Relaxed crystal structures

In5Sb6 (P-3m1), relaxed in r2SCAN+rVV10:
{"group": "P-3m1", "cell": {"a": 4.58, "c": 20.892}, "sites": [["In", "1a", 0, 0, 0], ["Sb", "2d", "1/3", "2/3", 0.0691], ["In", "2d", "1/3", "2/3", 0.203], ["Sb", "2d", "2/3", "1/3", 0.2518], ["In", "2d", "2/3", "1/3", 0.3853], ["Sb", "2c", 0, 0, 0.4325]]}

InSb (P42/mnm), relaxed in r2SCAN+rVV10:
{"group": "P4_2/mnm", "cell": {"a": 7.958, "c": 4.626}, "sites": [["In", "4f", 0.1761, 0.1761, 0], ["Sb", "4g", 0.1823, -0.1823, 0]]}

InSb (R-3m), relaxed in r2SCAN+rVV10:
{"group": "R-3m", "cell": {"a": 4.631, "c": 90.377}, "sites": [["In", "6c", 0, 0, 0.0155], ["Sb", "6c", 0, 0, 0.3597], ["In", "6c", 0, 0, 0.3907], ["Sb", "6c", 0, 0, 0.2654], ["In", "6c", 0, 0, 0.2344], ["Sb", "6c", 0, 0, 0.1096], ["In", "6c", 0, 0, 0.1406], ["Sb", "6c", 0, 0, 0.4844]]}
